Relaxed surfaces of MgSnCu2Se4 (I-42m)

Miller indices refer to the conventional cell with roughly a = 5.8 Å, c = 11.4 Å. A slab's termination, or an adsorbate's site, needn't be the most stable one. Unless it was free, the lattice is the bulk crystal's, which may come from another functional.

A (001) slab (6 Cu, 3 Mg, 12 Se and 3 Sn atoms), relaxed in r2SCAN:
24
Lattice="5.8008 0 0 0 5.8008 0 0 0 31.4519" pbc="T T F"
Se 4.196 1.339 8.42
Cu 0 2.9 8.352
Se 1.604 4.462 8.42
Mg 0 0 9.986
Sn 2.9 2.9 10.017
Se 1.449 1.457 11.588
Se 4.352 4.343 11.588
Cu 2.9 0 12.865
Cu 0 2.9 12.875
Se 4.353 1.446 14.158
Se 1.448 4.355 14.158
Sn 0 0 15.726
Mg 2.9 2.9 15.726
Se 1.448 1.446 17.294
Se 4.353 4.355 17.294
Cu 2.9 0 18.587
Cu 0 2.9 18.577
Se 4.352 1.457 19.864
Se 1.449 4.343 19.864
Sn 2.9 2.9 21.435
Mg 0 0 21.465
Se 1.604 1.339 23.032
Se 4.196 4.462 23.032
Cu 0 2.9 23.099

A (001) slab (6 Cu, 3 Mg, 12 Se and 3 Sn atoms), relaxed in r2SCAN with the first 12 atoms held:
24
Lattice="5.8008 0 0 0 5.8008 0 0 0 30.1651" pbc="T T F"
Se 1.447 1.447 11.584
Se 4.354 4.354 11.584
Cu 2.9 0 12.871
Cu 0 2.9 12.871
Se 4.348 1.453 14.157
Se 1.453 4.348 14.157
Mg 0 0 15.726
Sn 2.9 2.9 15.726
Se 1.453 1.453 17.294
Se 4.348 4.348 17.294
Cu 2.9 0 18.581
Cu 0 2.9 18.581
Cu 2.9 0 7.512
Cu 0 2.9 7.512
Se 4.155 1.645 8.232
Se 1.645 4.155 8.232
Sn 0 0 9.887
Mg 2.9 2.9 10.121
Se 4.367 1.434 19.831
Se 1.434 4.367 19.831
Sn 0 0 21.496
Mg 2.9 2.9 21.457
Se 1.433 1.433 22.95
Se 4.368 4.368 22.95
